Relaxed structures: Ta5Nb2Ni6

The outermost plane of Nb on both faces of a (10-11) film of Ta5Nb2Ni6 was replaced by Ti, V or Mo. The film has 26 atoms in its cell. They relaxed, at the in-plane lattice that an earlier step gave it.

A (10-11) film of Ta5Nb2Ni6, about 8 Å thick (on the ordered crystal's own axes), relaxed in PBEsol:
26
Lattice="9.3334 -0.0006 0 -1.2684 4.6983 0 0 0 20.9158" pbc="T T F"
Ni 1.983 3.056 6.688
Ta 3.504 0.946 6.768
Nb 0.905 0.244 7.012
Ta 4.228 3.662 7.786
Ni 7.514 0.719 8.044
Ni 6.855 3.16 8.044
Ta -0.003 2.52 8.232
Ni 2.397 1.894 8.789
Ni 1.756 4.268 8.789
Ta 5.169 1.396 9.064
Nb 0.503 0.136 9.761
Ni 7.622 2.058 10.088
Ta 5.915 4.117 10.241
Ta 3.418 3.443 10.675
Ni 2.98 0.804 10.828
Nb 0.765 2.727 11.155
Ta 5.432 1.467 11.852
Ni 8.204 0.968 12.127
Ni 7.577 3.293 12.127
Ta 1.271 0.343 12.684
Ni 3.088 2.143 12.872
Ni 2.478 4.401 12.872
Ta 5.105 3.899 13.13
Nb 0.363 2.618 13.904
Ta 7.098 1.916 14.148
Ni 7.35 4.505 14.228

A (10-11) film of Ta5Nb2Ni6, about 8 Å thick (on the ordered crystal's own axes), with Ti for the outermost Nb, spin-polarized, relaxed in PBEsol:
26
Lattice="9.3334 -0.0006 0 -1.2684 4.6983 0 0 0 20.5407" pbc="T T F"
Ni 1.977 3.054 6.509
Ta 3.545 0.957 6.606
Ti 0.829 0.224 6.808
Ta 4.247 3.667 7.583
Ni 7.53 0.724 7.87
Ni 6.871 3.164 7.87
Ta 0.003 2.521 8.11
Ni 2.394 1.884 8.582
Ni 1.748 4.275 8.582
Ta 5.181 1.399 8.875
Nb 0.528 0.142 9.581
Ni 7.591 2.049 9.92
Ta 5.926 4.12 10.068
Ta 3.407 3.44 10.472
Ni 3.01 0.813 10.621
Nb 0.74 2.72 10.96
Ta 5.42 1.463 11.666
Ni 8.208 0.978 11.958
Ni 7.585 3.286 11.958
Ta 1.265 0.342 12.431
Ni 3.071 2.138 12.671
Ni 2.461 4.396 12.671
Ta 5.086 3.893 12.957
Ti 0.439 2.639 13.733
Ta 7.057 1.905 13.935
Ni 7.356 4.506 14.032

A (10-11) film of Ta5Nb2Ni6, about 8 Å thick (on the ordered crystal's own axes), with V for the outermost Nb, relaxed in PBEsol:
26
Lattice="9.3334 -0.0006 0 -1.2684 4.6983 0 0 0 20.5407" pbc="T T F"
Ni 1.971 3.052 6.51
Ta 3.416 0.922 6.61
V 0.872 0.235 7.015
Ta 4.227 3.661 7.593
Ni 7.514 0.713 7.862
Ni 6.852 3.165 7.862
Ta -0.014 2.517 8.013
Ni 2.374 1.892 8.617
Ni 1.735 4.258 8.617
Ta 5.158 1.392 8.871
Nb 0.521 0.141 9.588
Ni 7.621 2.058 9.89
Ta 5.915 4.117 10.058
Ta 3.418 3.443 10.483
Ni 2.98 0.805 10.65
Nb 0.747 2.722 10.952
Ta 5.444 1.47 11.67
Ni 8.228 0.97 11.923
Ni 7.598 3.302 11.923
Ta 1.282 0.346 12.528
Ni 3.088 2.149 12.679
Ni 2.481 4.395 12.679
Ta 5.106 3.899 12.948
V 0.396 2.627 13.525
Ta 7.186 1.94 13.931
Ni 7.362 4.508 14.031

A (10-11) film of Ta5Nb2Ni6, about 8 Å thick (on the ordered crystal's own axes), with Mo for the outermost Nb, relaxed in PBEsol:
26
Lattice="9.3334 -0.0006 0 -1.2684 4.6983 0 0 0 20.5407" pbc="T T F"
Ni 1.993 3.058 6.49
Ta 3.383 0.913 6.6
Mo 0.854 0.231 6.995
Ta 4.22 3.66 7.603
Ni 7.487 0.714 7.84
Ni 6.83 3.151 7.84
Ta -0.016 2.516 7.967
Ni 2.377 1.901 8.635
Ni 1.742 4.252 8.635
Ta 5.13 1.385 8.885
Nb 0.529 0.143 9.601
Ni 7.642 2.063 9.863
Ta 5.917 4.118 10.04
Ta 3.416 3.443 10.501
Ni 2.959 0.799 10.678
Nb 0.739 2.72 10.94
Ta 5.471 1.477 11.656
Ni 8.224 0.962 11.906
Ni 7.591 3.308 11.906
Ta 1.284 0.347 12.574
Ni 3.114 2.148 12.7
Ni 2.503 4.41 12.7
Ta 5.113 3.901 12.938
Mo 0.414 2.632 13.545
Ta 7.218 1.949 13.941
Ni 7.34 4.502 14.05
